Relaxed point defects in LuBiO4 (P2/c)

Each is one defect in a periodic cell, named by the atoms that it adds and removes. Nearby atoms may have rearranged, and its site needn't be the most stable one. Unless it was free, the lattice is the bulk crystal's, which may come from another functional.

Mn in place of one Lu atom (Bi16Lu15MnO64, charge +2, atomic moments summing to 2 μB), loosely relaxed in r2SCAN:
96
Lattice="0 10.8295 0 -10.3644 5.4148 -0.2305 -0.6888 5.4148 10.7856" pbc="T T T"
O -6.771 8.276 -0.081
O -6.376 13.696 -0.01
O -1.372 8.361 0.1
O -9.249 10.378 0.106
O -3.796 10.631 0.102
O -3.913 5.165 0.201
O -9.358 7.344 0.192
O -9.276 15.616 0.226
Mn -10.187 6.05 0.942
Lu -10.445 12.165 1.101
Lu -5.302 6.69 1.219
Lu -5.196 12.106 1.204
Bi -7.704 14.589 1.248
Bi -2.675 9.426 1.338
Bi -7.864 9.461 1.28
Bi -2.658 3.982 1.362
O -6.409 10.518 2.205
O -1.163 10.654 2.166
O -6.628 5.141 2.284
O -1.433 5.298 2.398
O -4.055 8.323 2.406
O -9.225 13.818 2.415
O -4.131 13.767 2.411
O -9.351 16.652 2.609
O -6.532 7.865 2.688
O -9.049 8.561 2.68
O -9.219 11.157 2.74
O -6.634 13.239 2.715
O -1.509 2.662 2.812
O -1.452 8.026 2.82
O -3.869 11.007 2.81
O -4.117 5.655 2.89
Bi -8.027 6.973 3.827
Lu -10.597 14.987 3.83
Bi -2.819 6.871 3.926
Lu -5.379 9.525 3.922
Bi -8.054 12.322 3.977
Bi -2.828 12.391 3.975
Lu -5.457 14.963 3.95
Lu -0.266 4.164 4.08
O -6.711 11.1 4.915
O -1.516 11.159 4.944
O -6.784 16.555 4.921
O -1.589 5.719 5.095
O -9.414 7.893 5.116
O -4.191 7.901 5.115
O -9.454 13.348 5.124
O -4.266 13.335 5.118
O -6.79 8.389 5.368
O -6.86 13.795 5.41
O -1.595 8.399 5.51
O -9.431 10.638 5.513
O -1.657 13.802 5.537
O -9.445 16.015 5.452
O -4.307 5.175 5.588
O -4.231 10.63 5.561
Lu -5.586 6.75 6.593
Bi -8.205 9.339 6.551
Bi -3.046 9.344 6.639
Lu -5.598 12.144 6.606
Bi -8.245 14.812 6.615
Lu -0.472 12.147 6.723
Bi -3.05 14.829 6.699
Lu -0.471 6.732 6.787
O -7.041 10.64 7.673
O -1.782 10.568 7.698
O -6.954 16.042 7.66
O -9.6 19.168 7.744
O -1.738 5.131 7.795
O -4.482 8.414 7.773
O -4.45 13.801 7.818
O -9.575 13.743 7.906
O -6.991 7.913 8.067
O -6.958 13.325 8.086
O -9.661 16.465 8.145
O -1.864 7.875 8.175
O -1.865 13.277 8.212
O -9.749 11.094 8.312
O -4.514 11.124 8.309
O -4.399 16.523 8.273
Bi -8.337 12.261 9.213
Bi -8.34 17.638 9.186
Lu -5.764 9.52 9.302
Lu -5.778 14.962 9.293
Lu -0.75 9.573 9.383
Bi -3.271 12.313 9.42
Lu -0.642 14.815 9.38
Bi -3.161 6.87 9.474
O -7.25 10.974 10.407
O -1.895 11.182 10.429
O -7.167 16.434 10.381
O -4.683 7.841 10.458
O -4.715 13.33 10.524
O -1.72 16.541 10.494
O -9.675 18.624 10.462
O -2.157 8.474 10.729

Mn in place of one Lu atom (Bi16Lu15MnO64), loosely relaxed in r2SCAN:
96
Lattice="0 10.8295 0 -10.3644 5.4148 -0.2305 -0.6888 5.4148 10.7856" pbc="T T T"
O -1.252 8.185 0.085
O -6.278 8.36 0.093
O -9.159 10.654 0.127
O -6.444 13.762 0.053
O -9.471 5.324 0.21
O -4.057 10.554 0.212
O -1.023 2.406 0.313
O -4.038 5.074 0.309
Bi -7.79 9.399 1.046
Bi -7.914 14.906 1.045
Bi -2.724 9.291 1.14
Bi -2.571 3.85 1.184
Mn -0.464 0.923 1.339
Lu -5.257 6.699 1.26
Lu -5.26 12.143 1.255
Lu -0.098 6.699 1.384
O -6.773 5.235 2.326
O -6.676 10.639 2.288
O -1.466 10.58 2.303
O -9.222 13.846 2.288
O -1.451 5.11 2.411
O -4.035 8.326 2.442
O -9.05 8.518 2.444
O -3.964 13.765 2.494
O -1.333 2.262 2.704
O -6.579 13.332 2.733
O -9.6 16.668 2.695
O -6.509 7.859 2.776
O -1.436 7.887 2.843
O -4.162 11.085 2.926
O -9.426 11.208 2.879
O -4.197 5.694 2.962
Bi -8.084 6.887 3.679
Lu -10.567 9.522 3.802
Bi -7.987 12.301 3.815
Lu -5.444 9.524 3.922
Bi -2.861 12.312 3.93
Lu -5.456 14.948 3.912
Bi -2.859 6.866 3.959
Lu -0.282 9.518 4.018
O -9.347 7.9 5.036
O -6.843 11.061 4.999
O -9.363 13.357 4.981
O -6.942 16.479 4.97
O -1.669 5.641 5.124
O -1.684 11.043 5.065
O -4.192 7.914 5.156
O -4.213 13.323 5.16
O -6.758 13.764 5.423
O -9.589 15.999 5.446
O -6.728 8.39 5.455
O -1.592 8.362 5.543
O -9.552 10.572 5.548
O -1.608 13.781 5.474
O -4.385 5.165 5.614
O -4.361 10.567 5.649
Bi -8.173 14.89 6.408
Bi -8.175 9.388 6.498
Lu -10.78 12.189 6.495
Lu -5.631 6.756 6.617
Bi -3.015 9.391 6.648
Lu -5.6 12.152 6.634
Bi -3.029 14.824 6.599
Lu -0.431 12.171 6.688
O -9.49 13.798 7.623
O -7.056 10.644 7.724
O -6.989 16.018 7.657
O -9.553 19.231 7.715
O -1.855 5.215 7.831
O -4.379 8.37 7.845
O -1.822 10.654 7.782
O -4.336 13.778 7.831
O -6.937 7.905 8.137
O -6.863 13.3 8.154
O -1.736 13.301 8.216
O -9.698 16.577 8.191
O -1.736 7.964 8.261
O -9.799 11.18 8.291
O -4.531 16.537 8.307
O -4.543 11.109 8.363
Bi -8.329 12.303 9.15
Lu -10.849 14.951 9.153
Bi -8.366 17.74 9.246
Bi -3.123 6.803 9.334
Bi -3.114 12.215 9.325
Lu -5.773 14.939 9.288
Lu -5.77 9.51 9.35
Lu -0.621 14.921 9.41
O -9.507 13.547 10.312
O -7.352 10.987 10.436
O -7.184 16.468 10.36
O -9.716 18.863 10.407
O -2.04 10.817 10.498
O -4.51 13.257 10.512
O -4.446 7.923 10.568
O -2.067 16.287 10.659

Mn in place of one Lu atom (Bi16Lu15MnO64, charge -2), loosely relaxed in r2SCAN:
96
Lattice="0 10.8295 0 -10.3644 5.4148 -0.2305 -0.6888 5.4148 10.7856" pbc="T T T"
O -6.417 8.37 -0.022
O -6.508 13.764 -0.046
O -1.308 8.346 0.13
O -4.049 10.619 0.076
O -1.333 11.059 0.066
O -4.124 5.178 0.155
O -9.231 10.644 0.156
O -9.395 5.236 0.31
Bi -2.715 4.102 1.145
Bi -7.882 9.394 1.083
Lu -5.283 6.758 1.203
Bi -2.795 9.422 1.176
Lu -5.258 12.157 1.174
Bi -7.845 14.859 1.155
Lu -0.126 6.751 1.412
Mn -0.295 11.439 1.584
O -0.893 2.004 2.164
O -6.724 10.662 2.25
O -6.617 5.237 2.306
O -1.357 4.934 2.442
O -4.036 8.296 2.41
O -9.167 13.773 2.421
O -3.928 13.771 2.369
O -1.329 10.357 2.474
O -8.996 8.541 2.627
O -6.507 7.888 2.688
O -6.538 13.351 2.672
O -4.031 5.636 2.807
O -4.13 10.999 2.765
O -9.434 16.478 2.792
O -1.416 7.776 2.924
O -9.428 11.2 2.907
Bi -8.002 6.904 3.766
Bi -7.966 12.311 3.789
Lu -10.504 9.539 3.912
Lu -5.427 9.546 3.855
Bi -2.773 12.213 3.906
Lu -5.375 14.944 3.884
Bi -2.852 6.804 4.038
Lu -10.595 14.792 3.955
O -6.762 11.098 4.924
O -6.76 16.514 4.913
O -9.36 7.811 5.128
O -4.221 7.939 5.098
O -9.333 13.243 5.12
O -4.167 13.347 5.138
O -1.617 5.571 5.17
O -6.776 8.376 5.348
O -1.647 10.85 5.262
O -6.749 13.794 5.343
O -4.263 5.233 5.529
O -1.505 13.744 5.522
O -9.472 15.937 5.516
O -1.618 8.216 5.559
O -9.496 10.532 5.604
O -4.321 10.597 5.568
Bi -8.158 14.75 6.527
Lu -5.6 6.763 6.58
Bi -8.171 9.302 6.566
Bi -2.954 9.438 6.611
Lu -10.792 12.111 6.582
Lu -5.587 12.168 6.563
Bi -2.974 14.804 6.574
Lu -0.436 12.092 6.755
O -7.029 10.636 7.64
O -6.966 16.028 7.599
O -4.386 8.441 7.783
O -9.57 13.806 7.761
O -4.359 13.821 7.806
O -9.594 19.235 7.814
O -1.866 5.182 7.894
O -1.903 10.67 7.926
O -7 7.902 8.041
O -6.97 13.333 8.046
O -1.765 7.925 8.165
O -1.755 13.328 8.22
O -9.722 16.553 8.237
O -4.544 16.584 8.246
O -4.594 11.183 8.312
O -9.789 11.167 8.372
Lu -5.827 9.546 9.25
Lu -5.783 14.993 9.219
Bi -3.194 12.305 9.309
Bi -8.404 12.397 9.254
Bi -8.424 17.771 9.273
Bi -3.202 6.924 9.386
Lu -0.639 9.551 9.47
Lu -0.66 14.943 9.487
O -7.23 16.46 10.334
O -4.734 7.91 10.448
O -7.334 11.041 10.388
O -4.591 13.345 10.483
O -9.718 13.456 10.471
O -9.797 18.816 10.488
O -2.106 11.111 10.623
O -2.181 8.493 10.654

Mn in place of one Lu atom (Bi16Lu15MnO64, charge -1, atomic moments summing to 0.9 μB), loosely relaxed in r2SCAN:
96
Lattice="0 10.8295 0 -10.3644 5.4148 -0.2305 -0.6888 5.4148 10.7856" pbc="T T T"
O -6.459 8.367 -0.042
O -1.399 11.135 -0.018
O -6.548 13.776 -0.049
O -4.116 5.17 0.142
O -4.075 10.6 0.075
O -1.34 8.392 0.168
O -9.247 10.638 0.165
O -9.417 5.224 0.303
Bi -7.897 9.397 1.081
Bi -7.875 14.868 1.133
Bi -2.723 4.148 1.207
Lu -5.287 6.761 1.187
Bi -2.813 9.465 1.203
Lu -5.283 12.145 1.17
Lu -0.134 6.775 1.427
Mn -0.28 11.546 1.593
O -6.685 10.619 2.21
O -0.994 2.082 2.289
O -6.644 5.215 2.275
O -1.337 4.987 2.446
O -4.024 8.286 2.385
O -1.286 10.371 2.427
O -9.169 13.806 2.42
O -3.955 13.773 2.354
O -8.978 8.528 2.624
O -6.49 7.858 2.695
O -4.077 10.968 2.715
O -6.545 13.333 2.683
O -4.022 5.627 2.799
O -9.445 16.553 2.838
O -9.399 11.201 2.894
O -1.41 7.801 2.967
Bi -7.986 6.925 3.787
Lu -5.43 9.541 3.826
Bi -7.979 12.336 3.818
Lu -10.498 9.515 3.898
Bi -2.769 12.231 3.888
Lu -5.402 14.947 3.886
Bi -2.848 6.802 4.047
Lu -10.597 14.809 3.964
O -6.736 11.121 4.886
O -6.749 16.532 4.898
O -1.607 5.558 5.141
O -9.351 7.806 5.137
O -4.213 7.96 5.076
O -9.347 13.251 5.137
O -4.169 13.402 5.144
O -1.656 10.843 5.242
O -6.766 8.391 5.357
O -6.769 13.803 5.354
O -4.249 5.258 5.524
O -4.338 10.624 5.531
O -1.508 13.724 5.524
O -9.466 15.933 5.538
O -1.613 8.209 5.632
O -9.469 10.523 5.583
Bi -2.989 14.789 6.548
Lu -10.794 17.491 6.543
Lu -5.585 6.77 6.579
Bi -8.17 9.296 6.574
Bi -2.973 9.482 6.56
Lu -10.791 12.069 6.591
Lu -5.597 12.178 6.558
Bi -8.17 14.744 6.563
O -6.961 10.599 7.595
O -6.901 16.003 7.567
O -1.807 5.1 7.821
O -4.323 8.434 7.779
O -9.583 13.788 7.796
O -4.36 13.822 7.802
O -9.591 19.211 7.818
O -1.847 10.582 7.902
O -6.996 7.889 8.046
O -6.99 13.31 8.062
O -9.674 16.522 8.241
O -1.675 7.768 8.32
O -9.711 11.107 8.348
O -4.537 11.161 8.274
O -1.748 13.267 8.258
O -4.46 16.581 8.258
Lu -5.815 9.545 9.235
Lu -5.784 14.984 9.215
Bi -3.217 12.316 9.335
Bi -8.433 12.409 9.281
Bi -8.44 17.794 9.276
Bi -3.23 6.964 9.412
Lu -0.66 9.538 9.488
Lu -0.688 14.953 9.487
O -7.239 16.481 10.303
O -4.804 7.859 10.401
O -7.337 11.041 10.376
O -4.62 13.336 10.471
O -9.77 13.417 10.54
O -9.828 18.812 10.488
O -2.278 8.539 10.633
O -2.092 11.143 10.623

Mn in place of one Lu atom (Bi16Lu15MnO64, charge +1, atomic moments summing to 2.9 μB), loosely relaxed in r2SCAN:
96
Lattice="0 10.8295 0 -10.3644 5.4148 -0.2305 -0.6888 5.4148 10.7856" pbc="T T T"
O -6.616 8.331 -0.066
O -9.211 7.498 0.035
O -6.42 13.72 0.002
O -1.355 8.385 0.094
O -9.176 10.447 0.098
O -3.815 10.62 0.121
O -3.904 5.165 0.204
O -9.263 15.765 0.187
Mn -10.273 6.19 0.953
Lu -10.446 12.171 1.115
Lu -5.279 6.69 1.217
Bi -7.857 9.384 1.244
Lu -5.234 12.112 1.216
Bi -7.762 14.68 1.213
Bi -2.657 3.965 1.346
Bi -2.673 9.42 1.339
O -6.49 10.54 2.219
O -1.162 10.6 2.189
O -6.611 5.151 2.277
O -1.415 5.243 2.384
O -4.064 8.336 2.416
O -9.225 13.828 2.403
O -4.104 13.765 2.441
O -9.351 16.666 2.62
O -1.459 2.568 2.749
O -6.556 7.862 2.674
O -9.075 8.553 2.651
O -6.639 13.275 2.703
O -1.462 7.982 2.821
O -3.903 11.01 2.823
O -9.291 11.182 2.784
O -4.109 5.662 2.902
Bi -8.038 6.967 3.834
Lu -10.601 14.979 3.824
Lu -5.411 9.53 3.92
Bi -8.045 12.327 3.939
Bi -2.831 6.88 3.963
Bi -2.818 12.382 3.959
Lu -5.46 14.958 3.95
Lu -0.26 4.157 4.07
O -6.724 11.109 4.909
O -6.781 16.551 4.911
O -1.542 11.134 4.966
O -1.592 5.704 5.096
O -9.432 7.876 5.107
O -4.224 7.897 5.13
O -9.441 13.33 5.121
O -4.257 13.312 5.126
O -6.819 8.376 5.362
O -6.847 13.786 5.409
O -1.62 8.382 5.501
O -9.445 10.603 5.504
O -1.659 13.793 5.508
O -9.446 15.99 5.463
O -4.307 5.164 5.599
O -4.263 10.599 5.579
Lu -5.612 6.733 6.602
Bi -8.212 9.346 6.57
Lu -5.622 12.126 6.621
Bi -8.244 14.768 6.621
Bi -3.046 9.346 6.659
Lu -0.459 12.13 6.725
Bi -3.052 14.798 6.699
Lu -0.453 6.709 6.786
O -6.925 10.548 7.621
O -6.944 15.996 7.644
O -1.761 10.549 7.717
O -9.61 19.162 7.744
O -1.753 5.126 7.791
O -4.449 8.374 7.819
O -4.464 13.784 7.823
O -9.613 13.756 7.889
O -6.999 7.885 8.082
O -7.027 13.276 8.104
O -1.844 7.86 8.178
O -9.654 11.06 8.248
O -1.86 13.286 8.196
O -9.658 16.474 8.161
O -4.479 11.102 8.306
O -4.423 16.515 8.286
Bi -8.362 17.653 9.225
Lu -5.781 9.523 9.311
Bi -8.431 12.307 9.338
Lu -5.786 14.943 9.301
Bi -3.196 6.9 9.447
Lu -0.712 9.548 9.419
Bi -3.244 12.303 9.416
Lu -0.627 14.861 9.392
O -7.223 11 10.389
O -1.872 11.182 10.434
O -7.126 16.467 10.357
O -4.685 7.855 10.502
O -4.671 13.318 10.528
O -1.73 16.611 10.485
O -9.708 18.68 10.456
O -2.151 8.47 10.728

Mn in place of one Lu atom (Bi16Lu15MnO64, charge +3, atomic moments summing to 1 μB), loosely relaxed in r2SCAN:
96
Lattice="0 10.8295 0 -10.3644 5.4148 -0.2305 -0.6888 5.4148 10.7856" pbc="T T T"
O -6.943 8.137 -0.048
O -6.381 13.676 -0.019
O -1.345 8.378 0.105
O -9.311 10.381 0.083
O -3.841 10.616 0.121
O -9.174 5.013 0.19
O -3.93 5.136 0.228
O -10.107 7.498 0.831
Mn -10.347 16.78 1.044
Lu -5.327 6.661 1.211
Bi -7.851 9.559 1.217
Lu -5.189 12.102 1.209
Bi -7.747 14.578 1.216
Lu -0.112 6.737 1.317
Bi -2.751 9.34 1.296
Bi -2.676 3.958 1.366
O -6.376 10.492 2.213
O -1.267 10.589 2.228
O -6.712 5.153 2.294
O -1.429 5.273 2.388
O -4.1 8.277 2.412
O -4.158 13.741 2.406
O -9.269 13.783 2.366
O -9.031 8.491 2.552
O -9.167 11.097 2.698
O -6.657 13.24 2.7
O -9.435 16.56 2.67
O -6.497 7.824 2.752
O -1.494 7.977 2.818
O -3.901 10.983 2.819
O -1.57 2.685 2.862
O -4.13 5.61 2.882
Bi -8.018 6.883 3.773
Lu -10.607 9.553 3.817
Lu -10.617 14.927 3.842
Bi -2.835 6.81 3.928
Lu -5.371 9.493 3.93
Lu -5.457 14.939 3.941
Bi -8.044 12.296 3.96
Bi -2.85 12.342 3.982
O -6.718 11.074 4.925
O -1.531 11.132 4.961
O -6.816 16.504 4.963
O -1.587 5.675 5.107
O -9.354 7.9 5.053
O -4.156 7.895 5.12
O -9.433 13.339 5.081
O -4.232 13.351 5.124
O -6.725 8.378 5.402
O -6.841 13.772 5.408
O -9.472 16.011 5.442
O -1.569 8.375 5.529
O -9.43 10.638 5.502
O -1.598 13.797 5.543
O -4.295 5.175 5.586
O -4.231 10.623 5.559
Bi -8.166 9.342 6.489
Lu -5.559 6.761 6.598
Bi -3.011 9.36 6.619
Lu -5.545 12.165 6.578
Bi -8.188 14.878 6.565
Lu -0.44 12.177 6.702
Bi -2.976 14.862 6.666
Lu -0.436 6.759 6.771
O -1.792 10.632 7.673
O -7.066 10.694 7.663
O -6.931 16.076 7.676
O -9.552 19.229 7.729
O -1.749 5.198 7.837
O -4.401 8.404 7.795
O -4.352 13.826 7.824
O -9.469 13.772 7.863
O -6.944 7.941 8.073
O -6.81 13.367 8.079
O -9.637 16.531 8.132
O -1.787 7.911 8.172
O -1.784 13.318 8.213
O -4.515 11.142 8.31
O -4.409 16.555 8.294
O -9.802 11.205 8.373
Bi -8.148 12.176 9.044
Bi -8.314 17.694 9.183
Lu -5.708 9.506 9.315
Lu -0.724 9.64 9.308
Lu -5.733 15.001 9.275
Bi -3.124 6.905 9.427
Bi -3.243 12.359 9.356
Lu -0.61 14.857 9.398
O -7.164 10.94 10.362
O -1.91 11.206 10.392
O -7.235 16.391 10.405
O -4.636 7.831 10.487
O -4.694 13.336 10.53
O -9.682 18.683 10.453
O -1.778 16.5 10.557
O -2.151 8.541 10.653
